Relaxed structures: Fm-3m NaCl(100) on P21/c ZnAs2(100)

4 cells of NaCl(100) on 1 of ZnAs2(100), with [01-1] along [010]; the film is strained by +1.6% and −2.5% in the plane and +0.4% along its normal. The learned potential PET-MAD placed the film on the substrate, for up to three pairs of terminations. DFT then relaxed up to 6 Å on each side of the interface, with the rest of the substrate held and the rest of the film rigid, and the same atoms of each slab alone.

The interface (48 As, 28 Cl, 28 Na and 24 Zn atoms), relaxed in r2SCAN+rVV10:
128
Lattice="7.6511 0 0 0 7.9776 0 0 0 60.48" pbc="T T F"
As 4.222 0.972 7.814
As 7.254 4.96 7.815
Zn 6.577 0.993 8.361
Zn 4.898 4.982 8.364
As 3.851 2.945 9.238
As 7.62 6.935 9.239
As 7.585 3.022 9.293
As 3.891 7.013 9.297
Zn 1.919 2.98 10.704
Zn 1.904 6.97 10.701
As 5.689 3 10.854
As 5.787 6.988 10.859
As 1.873 0.986 12.038
As 1.952 4.976 12.039
Zn 5.753 1.008 12.206
Zn 5.724 4.994 12.206
As 0.058 0.979 13.639
As 3.74 1.01 13.598
As 0.085 4.999 13.598
As 3.768 4.968 13.639
As 0.574 2.997 14.928
As 3.251 6.986 14.928
Zn 3.054 2.981 14.959
Zn 0.772 6.97 14.959
As 4.4 2.976 16.994
Zn 6.88 2.992 16.963
Zn 4.597 6.981 16.963
As 7.077 6.965 16.994
As 3.911 0.975 18.325
As 7.593 1.005 18.284
As 3.883 4.994 18.284
As 7.566 4.963 18.325
Zn 1.908 0.994 19.746
Zn 1.917 4.983 19.746
As 5.774 0.993 19.875
As 5.702 4.982 19.875
As 1.877 2.989 21.092
As 1.949 6.978 21.092
Zn 5.743 2.989 21.22
Zn 5.734 6.977 21.22
As 3.74 3.008 22.642
As 0.085 6.996 22.642
As 0.058 2.977 22.683
As 3.768 6.966 22.683
Zn 0.772 0.99 24.003
As 3.251 1.006 23.972
As 0.574 4.995 23.972
Zn 3.054 4.979 24.003
Zn 4.597 1.001 26.007
As 7.077 0.985 26.038
As 4.4 4.974 26.038
Zn 6.88 4.99 26.007
As 7.593 3.003 27.327
As 3.883 6.992 27.327
As 3.911 2.972 27.368
As 7.566 6.961 27.368
Zn 1.907 2.974 28.792
Zn 1.921 6.969 28.785
As 5.769 3.002 28.916
As 5.702 6.994 28.914
As 2.031 0.984 30.14
As 1.801 4.981 30.129
Zn 5.716 1.012 30.265
Zn 5.725 5.004 30.253
As 0.102 0.985 31.62
As 3.708 4.981 31.637
As 3.808 1.025 31.813
As 7.649 5.047 31.771
Zn 1.003 2.987 32.694
Zn 2.807 6.935 32.834
As 3.426 3.075 33.135
As 0.353 7.069 33.123
Cl 3.465 5.764 35.563
Cl 7.349 1.721 35.707
Na 5.332 3.6 35.804
Na 5.5 7.621 35.85
Cl 3.478 1.516 36.039
Na 1.651 3.636 35.98
Cl 7.298 5.508 36.025
Na 1.487 7.622 35.999
Na 7.294 1.676 38.646
Na 3.484 1.62 38.742
Cl 1.593 3.646 38.703
Cl 5.356 3.64 38.652
Na 7.288 5.605 38.735
Na 3.488 5.665 38.665
Cl 1.542 7.619 38.713
Cl 5.413 7.623 38.665
Cl 3.475 1.645 41.48
Cl 7.301 1.645 41.48
Na 1.563 3.639 41.48
Na 5.388 3.639 41.48
Cl 3.475 5.634 41.48
Cl 7.301 5.634 41.48
Na 1.563 7.628 41.48
Na 5.388 7.628 41.48
Na 3.475 1.645 44.267
Na 7.301 1.645 44.267
Cl 1.563 3.639 44.267
Cl 5.388 3.639 44.267
Na 3.475 5.634 44.267
Na 7.301 5.634 44.267
Cl 1.563 7.628 44.267
Cl 5.388 7.628 44.267
Cl 3.475 1.645 47.054
Cl 7.301 1.645 47.054
Na 1.563 3.639 47.054
Na 5.388 3.639 47.054
Cl 3.475 5.634 47.054
Cl 7.301 5.634 47.054
Na 1.563 7.628 47.054
Na 5.388 7.628 47.054
Cl 1.566 3.638 49.827
Cl 5.391 3.638 49.827
Cl 1.566 7.627 49.827
Cl 5.391 7.627 49.827
Na 3.486 1.649 49.858
Na 7.312 1.649 49.858
Na 3.486 5.637 49.858
Na 7.312 5.637 49.858
Na 1.566 3.637 52.571
Na 5.392 3.637 52.571
Na 1.566 7.626 52.571
Na 5.392 7.626 52.571
Cl 3.478 1.641 52.679
Cl 7.304 1.641 52.679
Cl 3.478 5.63 52.679
Cl 7.304 5.63 52.679

The strained slab of Fm-3m NaCl(100) alone (28 Cl and 28 Na atoms), relaxed in r2SCAN+rVV10:
56
Lattice="7.6511 0 0 0 7.9776 0 0 0 30.24" pbc="T T F"
Cl 3.457 1.657 6.711
Cl 7.282 1.658 6.717
Cl 3.458 5.647 6.726
Cl 7.285 5.647 6.711
Na 1.549 3.653 6.823
Na 5.368 3.652 6.824
Na 1.543 7.641 6.826
Na 5.372 7.64 6.825
Na 3.458 1.658 9.522
Na 7.283 1.66 9.522
Na 3.459 5.648 9.531
Na 7.283 5.645 9.52
Cl 1.545 3.652 9.559
Cl 5.37 3.652 9.559
Cl 1.544 7.642 9.56
Cl 5.371 7.642 9.56
Cl 3.456 1.661 12.331
Cl 7.282 1.661 12.331
Na 1.543 3.655 12.331
Na 5.369 3.655 12.331
Cl 3.456 5.65 12.331
Cl 7.282 5.65 12.331
Na 1.543 7.644 12.331
Na 5.369 7.644 12.331
Na 3.456 1.661 15.118
Na 7.282 1.661 15.118
Cl 1.543 3.655 15.118
Cl 5.369 3.655 15.118
Na 3.456 5.65 15.118
Na 7.282 5.65 15.118
Cl 1.543 7.644 15.118
Cl 5.369 7.644 15.118
Cl 3.456 1.661 17.905
Cl 7.282 1.661 17.905
Na 1.543 3.655 17.905
Na 5.369 3.655 17.905
Cl 3.456 5.65 17.905
Cl 7.282 5.65 17.905
Na 1.543 7.644 17.905
Na 5.369 7.644 17.905
Na 3.467 1.665 20.709
Na 7.293 1.665 20.709
Cl 1.547 3.654 20.678
Cl 5.372 3.654 20.678
Na 3.467 5.654 20.709
Na 7.293 5.654 20.709
Cl 1.547 7.643 20.678
Cl 5.372 7.643 20.678
Na 1.547 3.653 23.421
Na 5.373 3.653 23.421
Na 1.547 7.642 23.421
Na 5.373 7.642 23.421
Cl 3.459 1.657 23.53
Cl 7.285 1.657 23.53
Cl 3.459 5.646 23.53
Cl 7.285 5.646 23.53
